Relaxed structures from a DFT study of the Frank partial of vacancy type in ZnS (F-43m)

They can include metastable forms and reference structures, such as a clean host or a free molecule. Learned potentials proposed many of the starting structures, and made any amorphous part.

A clean dipole's atoms and cell (156 S and 156 Zn atoms), relaxed in r2SCAN:
312
Lattice="21.0567 -20.1406 -1.8062 18.801 20.1406 1.745 0 0 7.6228" pbc="T T T"
S 28.629 -4.503 -0.055
S 17.643 -1.949 -0.122
S 23.984 -1.941 -0.107
Zn 19.795 -1.153 -0.112
S 24.186 -11.145 0.044
Zn 26.358 -10.225 0.017
S 19.75 -8.141 0.04
S 26.419 -7.882 -0.008
Zn 21.953 -7.368 0.009
S 32.869 -6.951 0.017
Zn 28.545 -6.844 -0.015
S 21.939 -5.05 -0.037
S 15.38 -4.955 0.044
Zn 17.592 -4.257 -0.017
Zn 24.114 -4.24 -0.048
S 35.032 -3.599 0.042
Zn 30.668 -3.239 0.047
Zn 37.246 -2.764 0.042
S 37.239 -0.408 0.042
Zn 21.868 -16.651 0.141
S 21.922 -14.308 0.106
Zn 17.452 -13.53 0.135
Zn 24.135 -13.49 0.075
S 17.497 -11.191 0.114
Zn 19.725 -10.467 0.077
Zn 15.348 -7.255 0.093
Zn 4.152 -2.755 0.147
S 30.853 -0.83 0.14
S 4.088 -0.393 0.132
Zn 1.88 0.384 0.1
Zn 35.022 0.377 0.065
Zn 8.423 0.619 0.063
S 19.632 -17.422 0.161
S 15.2 -14.2 0.158
Zn 13.084 -10.046 0.167
S 13.062 -7.714 0.201
Zn 8.601 -6.261 0.174
S 8.586 -3.868 0.241
Zn 10.911 -3.662 0.432
S 10.473 0.039 0.933
Zn 28.961 -0.063 1.267
Zn 12.211 1.536 1.479
S 14.48 -1.913 1.742
S 27.33 -1.686 1.736
S 16.557 1.16 1.694
Zn 18.689 1.978 1.743
Zn 27.419 -3.979 1.839
S 20.807 -1.967 1.802
Zn 22.958 -1.161 1.804
Zn 16.633 -1.142 1.778
S 22.813 1.144 1.78
Zn 24.945 1.919 1.807
S 11.879 3.796 1.76
S 25.035 4.215 1.791
S 18.518 4.287 1.779
Zn 27.295 4.728 1.78
Zn 14.028 4.795 1.776
Zn 20.7 5.061 1.779
S 7.514 6.153 1.841
S 27.33 7.017 1.82
S 14.014 7.127 1.793
Zn 9.595 7.313 1.794
S 20.664 7.377 1.8
Zn 16.186 8.035 1.799
Zn 22.885 8.086 1.804
S 9.681 9.67 1.803
S 16.209 10.372 1.815
S 22.883 10.405 1.829
Zn 11.764 10.818 1.809
Zn 25.145 11 1.846
Zn 18.414 11.193 1.822
S 18.446 13.531 1.837
Zn 13.963 14.174 1.831
Zn 20.675 14.296 1.85
Zn 27.431 -13.279 1.942
S 27.495 -10.92 1.923
Zn 29.598 -9.824 1.905
S 23.085 -8.089 1.916
S 29.685 -7.471 1.897
Zn 18.656 -7.361 1.946
Zn 25.261 -7.222 1.897
Zn 31.738 -6.267 1.938
S 18.661 -5.047 1.891
S 25.271 -4.9 1.857
Zn 20.851 -4.282 1.867
Zn 38.383 0.37 1.941
S 5.299 2.787 1.924
S 31.67 2.835 1.892
Zn 33.928 3.568 1.914
Zn 7.456 3.777 1.867
Zn 29.656 7.291 1.89
S 29.599 9.659 1.894
S 25.13 13.344 1.872
S 20.706 16.637 1.861
S 23.004 -17.406 2.047
S 18.564 -14.312 2.04
S 25.267 -14.231 1.981
Zn 20.796 -13.557 2.012
S 20.844 -11.222 1.982
Zn 16.416 -10.372 2.021
Zn 23.052 -10.421 1.95
S 16.431 -8.054 1.997
Zn 14.3 -4.183 1.955
S 31.769 -3.878 1.983
Zn 33.901 -2.84 1.954
S 0.744 -0.392 2.006
S 33.928 -0.443 1.997
Zn 5.209 0.403 2.038
Zn 18.499 -16.654 2.067
Zn 14.161 -13.276 2.065
S 14.151 -10.931 2.068
S 9.669 -7.199 2.076
Zn 11.979 -6.852 2.117
S 5.287 -3.56 2.06
Zn 7.561 -2.855 2.132
S 7.393 -0.404 2.061
Zn 31.733 0.373 2.051
S 12.007 -4.532 2.255
Zn 28.144 1.721 2.622
S 13.433 1.124 3.411
S 11.239 -1.495 3.582
Zn 13.498 -1.132 3.641
Zn 15.54 1.947 3.598
S 28.382 3.781 3.634
S 17.635 -1.951 3.69
S 24.033 -1.925 3.698
Zn 19.785 -1.154 3.702
Zn 26.176 -1.108 3.651
S 19.68 1.16 3.661
S 26.098 1.176 3.652
Zn 21.814 1.969 3.679
S 15.241 4.221 3.68
Zn 10.658 4.294 3.676
S 21.768 4.278 3.689
Zn 17.414 5.043 3.688
Zn 23.961 5.005 3.683
S 10.736 6.664 3.696
S 23.972 7.306 3.713
S 17.35 7.355 3.704
Zn 12.843 7.766 3.698
Zn 26.241 7.833 3.729
Zn 19.552 8.136 3.708
S 12.906 10.122 3.711
S 19.552 10.461 3.727
Zn 15.064 11.083 3.72
Zn 21.781 11.197 3.737
S 15.102 13.436 3.733
Zn 17.307 14.273 3.742
Zn 26.358 -10.221 3.829
S 26.42 -7.877 3.804
Zn 21.956 -7.363 3.821
S 32.887 -6.973 3.83
Zn 28.543 -6.824 3.799
S 21.949 -5.043 3.774
S 28.614 -4.477 3.761
Zn 17.588 -4.259 3.795
Zn 24.125 -4.229 3.763
S 35.05 2.751 3.826
S 8.603 3.043 3.768
Zn 4.168 3.552 3.829
Zn 30.701 3.921 3.785
S 30.704 6.325 3.8
S 26.225 10.155 3.757
Zn 28.522 10.576 3.798
S 21.804 13.531 3.755
Zn 24.058 14.221 3.778
S 17.331 16.619 3.753
Zn 19.564 17.399 3.763
S 21.923 -14.308 3.918
Zn 17.453 -13.528 3.946
Zn 24.136 -13.489 3.887
S 17.499 -11.189 3.926
S 24.187 -11.144 3.856
Zn 19.727 -10.465 3.888
S 19.754 -8.138 3.852
Zn 15.346 -7.257 3.904
S 15.377 -4.958 3.856
S 35.045 -3.605 3.853
Zn 30.596 -3.103 3.859
Zn 37.253 -2.766 3.854
S 30.565 -0.642 3.946
S 4.086 -0.393 3.943
S 37.257 -0.409 3.855
Zn 1.877 0.384 3.911
Zn 35.052 0.386 3.88
Zn 8.423 0.619 3.874
S 19.632 -17.422 3.973
Zn 21.869 -16.65 3.953
S 15.202 -14.197 3.97
Zn 13.079 -10.05 3.978
S 13.059 -7.718 4.012
Zn 8.601 -6.26 3.986
Zn 4.151 -2.755 3.958
S 8.586 -3.867 4.053
Zn 10.911 -3.662 4.244
S 10.475 0.042 4.742
Zn 12.213 1.538 5.288
S 16.551 1.159 5.51
Zn 25.01 1.926 5.539
Zn 27.295 4.649 5.534
S 20.816 -1.963 5.606
S 14.479 -1.914 5.555
S 27.3 -1.677 5.588
Zn 22.968 -1.157 5.596
Zn 16.631 -1.142 5.593
Zn 28.91 0.055 5.618
S 22.857 1.15 5.557
Zn 18.681 1.98 5.567
S 11.879 3.798 5.57
S 25.029 4.215 5.579
S 18.518 4.288 5.595
Zn 14.028 4.798 5.586
Zn 20.699 5.063 5.599
S 27.332 6.967 5.613
S 14.012 7.13 5.604
Zn 9.595 7.309 5.606
S 20.663 7.378 5.615
Zn 16.185 8.036 5.609
Zn 22.882 8.086 5.622
S 9.683 9.664 5.614
S 16.208 10.374 5.625
S 22.882 10.406 5.644
Zn 11.77 10.801 5.622
Zn 18.414 11.194 5.632
S 18.444 13.532 5.648
Zn 13.972 14.17 5.642
S 27.495 -10.92 5.734
Zn 29.598 -9.825 5.713
S 23.084 -8.09 5.727
S 29.687 -7.472 5.7
Zn 25.26 -7.222 5.709
Zn 31.738 -6.263 5.723
S 18.664 -5.044 5.701
S 25.269 -4.9 5.674
Zn 20.854 -4.279 5.676
Zn 27.414 -3.969 5.667
S 31.77 -3.87 5.729
S 5.299 2.786 5.735
S 31.668 2.843 5.712
Zn 33.924 3.571 5.728
Zn 7.456 3.776 5.678
S 7.514 6.152 5.652
Zn 29.649 7.284 5.701
S 29.593 9.652 5.705
Zn 25.143 11.006 5.662
S 25.13 13.348 5.685
Zn 20.674 14.296 5.66
S 20.704 16.638 5.672
S 25.267 -14.23 5.792
Zn 20.794 -13.559 5.824
Zn 27.432 -13.279 5.753
S 20.843 -11.223 5.793
Zn 16.419 -10.368 5.832
Zn 23.052 -10.422 5.761
S 16.432 -8.051 5.808
Zn 18.658 -7.359 5.757
Zn 14.299 -4.184 5.767
Zn 33.905 -2.838 5.755
S 0.745 -0.392 5.82
S 33.919 -0.443 5.776
Zn 5.209 0.402 5.849
Zn 31.721 0.368 5.807
Zn 38.385 0.37 5.76
S 23.005 -17.405 5.859
Zn 18.496 -16.656 5.878
S 18.562 -14.314 5.852
Zn 14.168 -13.27 5.876
S 14.155 -10.926 5.879
S 9.668 -7.202 5.888
Zn 11.978 -6.854 5.929
S 5.287 -3.558 5.872
Zn 7.561 -2.855 5.944
S 7.394 -0.404 5.872
S 12.006 -4.534 6.067
S 13.429 1.124 7.223
Zn 28.174 1.669 7.191
S 11.237 -1.495 7.392
Zn 15.534 1.948 7.411
Zn 13.495 -1.133 7.453
Zn 26.102 -1.099 7.475
S 19.706 1.162 7.465
S 25.917 1.187 7.496
Zn 21.855 1.959 7.47
S 28.349 3.91 7.483
S 15.238 4.222 7.491
Zn 10.658 4.293 7.489
S 21.78 4.27 7.499
Zn 17.41 5.045 7.5
Zn 23.979 4.985 7.5
S 10.736 6.664 7.509
S 23.977 7.292 7.522
S 17.348 7.356 7.515
Zn 12.843 7.764 7.513
Zn 26.248 7.813 7.519
Zn 19.549 8.139 7.52
S 12.906 10.121 7.53
S 19.551 10.463 7.538
Zn 15.064 11.082 7.533
Zn 21.78 11.199 7.548
S 15.102 13.435 7.55
S 35.047 2.745 7.635
S 8.603 3.043 7.579
Zn 4.168 3.552 7.64
Zn 30.685 3.93 7.594
S 30.712 6.338 7.612
S 26.226 10.142 7.562
Zn 28.52 10.573 7.609
S 21.804 13.533 7.567
Zn 24.058 14.223 7.59
Zn 17.308 14.272 7.555
S 17.331 16.618 7.568
Zn 19.564 17.399 7.576

The stacking fault alone (6 S and 6 Zn atoms), relaxed in r2SCAN:
12
Lattice="3.3008 0 1.9057 -1.1003 18.6903 1.9057 0 0 3.8114" pbc="T T T"
Zn 1.65 6.621 1.906
Zn -0.55 12.845 1.906
S -0.55 15.179 1.906
Zn 0.55 0.393 3.811
S 0.55 2.731 3.811
Zn 2.75 3.51 3.811
S 2.75 5.844 3.811
Zn 0.55 9.733 3.811
S 0.55 12.068 3.811
S 1.65 8.956 5.717
Zn 1.65 15.962 5.717
S 1.65 18.3 5.717

A clean dipole's atoms and cell (156 S and 156 Zn atoms), relaxed in r2SCAN:
312
Lattice="21.0576 -20.14 -1.8053 18.8021 20.14 1.7456 0 0 7.6228" pbc="T T T"
S 28.613 -4.476 -0.052
Zn 24.125 -4.228 -0.05
S 17.633 -1.951 -0.124
S 24.032 -1.925 -0.116
Zn 19.783 -1.153 -0.111
S 24.186 -11.143 0.043
Zn 26.358 -10.221 0.016
S 19.753 -8.137 0.038
S 26.419 -7.877 -0.009
Zn 21.955 -7.362 0.008
S 32.886 -6.972 0.017
Zn 28.542 -6.823 -0.014
S 15.376 -4.957 0.042
S 21.948 -5.042 -0.04
Zn 17.587 -4.258 -0.019
S 35.045 -3.604 0.041
Zn 30.595 -3.102 0.047
Zn 37.253 -2.766 0.041
S 37.257 -0.409 0.043
Zn 21.868 -16.65 0.14
S 21.922 -14.307 0.105
Zn 17.452 -13.527 0.133
Zn 24.135 -13.489 0.074
S 17.497 -11.189 0.112
Zn 19.726 -10.464 0.075
Zn 15.344 -7.257 0.091
Zn 4.15 -2.755 0.144
S 30.564 -0.641 0.133
S 4.085 -0.392 0.129
Zn 1.876 0.384 0.097
Zn 35.052 0.386 0.068
Zn 8.423 0.619 0.06
S 19.632 -17.421 0.16
S 15.201 -14.196 0.156
Zn 13.078 -10.05 0.165
S 13.058 -7.718 0.199
Zn 8.6 -6.259 0.172
S 8.585 -3.867 0.239
Zn 10.911 -3.661 0.43
S 10.474 0.042 0.927
Zn 12.212 1.539 1.474
S 14.477 -1.913 1.742
S 16.55 1.16 1.697
S 22.856 1.15 1.743
Zn 25.009 1.927 1.725
Zn 27.294 4.65 1.721
S 20.815 -1.962 1.792
S 27.299 -1.678 1.774
Zn 22.967 -1.157 1.782
Zn 16.63 -1.142 1.779
Zn 28.907 0.055 1.804
Zn 18.68 1.98 1.753
S 11.878 3.798 1.757
S 25.029 4.215 1.765
S 18.517 4.289 1.781
Zn 14.027 4.798 1.772
Zn 20.699 5.064 1.786
S 7.512 6.152 1.838
S 27.331 6.968 1.8
S 14.011 7.13 1.79
Zn 9.594 7.309 1.792
S 20.662 7.378 1.801
Zn 16.185 8.036 1.796
Zn 22.882 8.086 1.809
S 9.682 9.664 1.8
S 16.207 10.374 1.812
S 22.882 10.406 1.83
Zn 11.769 10.802 1.808
Zn 25.143 11.006 1.849
Zn 18.413 11.194 1.819
S 18.443 13.532 1.835
Zn 13.971 14.17 1.829
Zn 20.674 14.296 1.847
Zn 27.431 -13.278 1.94
S 27.495 -10.919 1.921
Zn 23.051 -10.421 1.948
Zn 29.598 -9.824 1.9
S 23.083 -8.089 1.914
S 29.687 -7.472 1.888
Zn 18.657 -7.358 1.944
Zn 25.26 -7.221 1.896
Zn 31.738 -6.262 1.91
S 18.663 -5.044 1.887
S 25.268 -4.9 1.86
Zn 20.853 -4.278 1.863
Zn 27.413 -3.969 1.855
S 31.77 -3.87 1.916
Zn 33.905 -2.838 1.942
Zn 38.385 0.37 1.947
S 5.297 2.787 1.921
S 31.668 2.843 1.899
Zn 33.924 3.572 1.916
Zn 7.454 3.777 1.864
Zn 29.648 7.284 1.888
S 29.593 9.652 1.892
S 25.13 13.348 1.872
S 20.703 16.638 1.859
S 23.004 -17.404 2.046
S 18.561 -14.313 2.039
S 25.267 -14.23 1.979
Zn 20.793 -13.558 2.01
S 20.842 -11.222 1.98
Zn 16.418 -10.368 2.019
S 16.431 -8.05 1.995
Zn 14.297 -4.183 1.953
S 0.743 -0.392 2.006
S 33.918 -0.442 1.963
Zn 5.208 0.402 2.035
Zn 31.72 0.369 1.994
Zn 18.495 -16.656 2.064
Zn 14.167 -13.269 2.062
S 14.153 -10.926 2.065
S 9.666 -7.201 2.074
Zn 11.977 -6.854 2.115
S 5.286 -3.558 2.058
Zn 7.56 -2.854 2.13
S 7.393 -0.403 2.058
S 12.005 -4.533 2.253
S 13.427 1.124 3.41
Zn 28.174 1.67 3.376
S 11.235 -1.494 3.579
Zn 13.493 -1.132 3.639
Zn 15.533 1.949 3.598
S 17.642 -1.948 3.687
S 23.982 -1.94 3.702
Zn 19.794 -1.153 3.697
Zn 26.101 -1.099 3.661
S 19.706 1.163 3.652
S 25.916 1.188 3.681
Zn 21.855 1.959 3.656
S 28.349 3.911 3.67
S 15.237 4.223 3.678
Zn 10.657 4.293 3.675
S 21.78 4.271 3.685
Zn 17.409 5.045 3.687
Zn 23.979 4.986 3.687
S 10.735 6.664 3.695
S 23.977 7.292 3.709
S 17.347 7.357 3.701
Zn 12.842 7.765 3.699
Zn 26.248 7.813 3.705
Zn 19.549 8.139 3.707
S 12.905 10.122 3.716
S 26.225 10.142 3.749
S 19.551 10.463 3.725
Zn 15.063 11.083 3.719
Zn 21.779 11.199 3.735
S 15.102 13.435 3.737
Zn 17.307 14.272 3.742
Zn 26.357 -10.224 3.827
S 19.749 -8.14 3.85
S 26.418 -7.881 3.802
Zn 21.952 -7.368 3.819
S 32.869 -6.95 3.827
Zn 28.545 -6.844 3.795
S 21.938 -5.05 3.772
S 28.629 -4.503 3.755
Zn 17.591 -4.256 3.792
Zn 24.113 -4.24 3.762
S 35.047 2.745 3.822
S 8.601 3.044 3.765
Zn 4.167 3.552 3.826
Zn 30.684 3.93 3.781
S 30.712 6.338 3.799
Zn 28.52 10.573 3.796
S 21.804 13.533 3.753
Zn 24.057 14.223 3.777
S 17.33 16.618 3.755
Zn 19.564 17.398 3.763
S 21.922 -14.307 3.916
Zn 17.45 -13.529 3.945
Zn 24.135 -13.489 3.885
S 17.496 -11.19 3.924
S 24.185 -11.144 3.854
Zn 19.724 -10.467 3.886
Zn 15.347 -7.254 3.902
S 15.379 -4.955 3.853
S 35.032 -3.599 3.853
Zn 30.668 -3.239 3.858
Zn 37.245 -2.764 3.853
S 4.087 -0.392 3.941
S 37.239 -0.407 3.852
Zn 1.879 0.385 3.909
Zn 35.021 0.377 3.875
Zn 8.422 0.62 3.872
S 19.631 -17.421 3.97
Zn 21.868 -16.65 3.951
S 15.199 -14.199 3.968
Zn 13.083 -10.045 3.976
S 13.061 -7.714 4.01
Zn 8.599 -6.26 3.984
Zn 4.151 -2.755 3.956
S 30.854 -0.829 3.951
S 8.584 -3.868 4.051
Zn 10.91 -3.662 4.242
S 10.472 0.04 4.743
Zn 28.959 -0.064 5.075
Zn 12.21 1.537 5.288
S 27.329 -1.686 5.545
S 16.556 1.161 5.503
Zn 27.419 -3.979 5.649
S 20.806 -1.967 5.611
S 14.479 -1.912 5.551
Zn 22.956 -1.161 5.614
Zn 16.631 -1.141 5.587
S 22.813 1.145 5.59
Zn 24.945 1.919 5.616
Zn 18.689 1.979 5.552
S 11.878 3.797 5.569
S 25.035 4.215 5.6
S 18.518 4.288 5.589
Zn 27.295 4.729 5.59
Zn 14.027 4.796 5.586
Zn 20.699 5.061 5.589
S 7.513 6.154 5.65
S 27.329 7.018 5.63
S 14.013 7.128 5.603
Zn 9.594 7.313 5.604
S 20.664 7.377 5.609
Zn 16.185 8.035 5.609
Zn 22.884 8.086 5.613
S 9.68 9.67 5.612
S 16.208 10.373 5.624
S 22.882 10.406 5.639
Zn 11.763 10.818 5.619
Zn 18.413 11.194 5.631
S 18.445 13.532 5.647
Zn 13.962 14.174 5.64
S 27.495 -10.919 5.733
Zn 29.598 -9.824 5.715
S 23.084 -8.088 5.725
S 29.685 -7.471 5.707
Zn 25.261 -7.221 5.707
Zn 31.738 -6.266 5.748
S 18.66 -5.046 5.7
S 25.27 -4.9 5.667
Zn 20.85 -4.281 5.677
S 5.298 2.787 5.733
S 31.67 2.836 5.703
Zn 33.928 3.568 5.724
Zn 7.455 3.778 5.676
Zn 29.656 7.291 5.7
S 29.598 9.659 5.704
Zn 25.144 11 5.655
S 25.13 13.344 5.682
Zn 20.675 14.296 5.659
S 20.705 16.637 5.671
S 18.563 -14.311 5.85
S 25.267 -14.23 5.791
Zn 20.795 -13.557 5.822
Zn 27.431 -13.278 5.752
S 20.843 -11.221 5.791
Zn 16.415 -10.371 5.831
Zn 23.052 -10.42 5.76
S 16.429 -8.053 5.807
Zn 18.655 -7.361 5.756
Zn 14.298 -4.182 5.764
S 31.769 -3.877 5.794
Zn 33.901 -2.839 5.765
S 0.742 -0.392 5.815
S 33.928 -0.443 5.807
Zn 5.208 0.403 5.847
Zn 38.383 0.37 5.752
S 23.003 -17.405 5.857
Zn 18.498 -16.653 5.876
Zn 14.16 -13.275 5.874
S 14.15 -10.931 5.877
S 9.668 -7.199 5.886
Zn 11.978 -6.852 5.927
S 5.286 -3.559 5.869
Zn 7.559 -2.855 5.942
S 7.391 -0.404 5.87
Zn 31.734 0.373 5.862
S 12.006 -4.532 6.064
Zn 28.144 1.72 6.431
S 13.432 1.124 7.22
S 11.239 -1.494 7.39
Zn 15.539 1.948 7.407
S 28.381 3.781 7.444
Zn 13.497 -1.132 7.45
Zn 26.175 -1.108 7.46
S 19.679 1.161 7.47
S 26.098 1.176 7.462
Zn 21.813 1.97 7.488
S 15.24 4.222 7.489
Zn 10.656 4.294 7.486
S 21.767 4.279 7.498
Zn 17.413 5.043 7.498
Zn 23.96 5.005 7.493
S 10.735 6.665 7.505
S 23.971 7.306 7.522
S 17.349 7.355 7.513
Zn 12.842 7.766 7.507
Zn 26.241 7.833 7.538
Zn 19.551 8.136 7.517
S 12.905 10.123 7.521
S 19.552 10.461 7.536
Zn 15.063 11.083 7.529
Zn 21.781 11.197 7.547
S 15.101 13.436 7.543
S 35.05 2.752 7.636
S 8.601 3.044 7.577
Zn 4.166 3.552 7.638
Zn 30.7 3.921 7.595
S 30.703 6.325 7.61
S 26.225 10.156 7.566
Zn 28.522 10.576 7.608
S 21.804 13.531 7.565
Zn 24.058 14.221 7.587
Zn 17.307 14.273 7.551
S 17.33 16.619 7.562
Zn 19.564 17.399 7.572
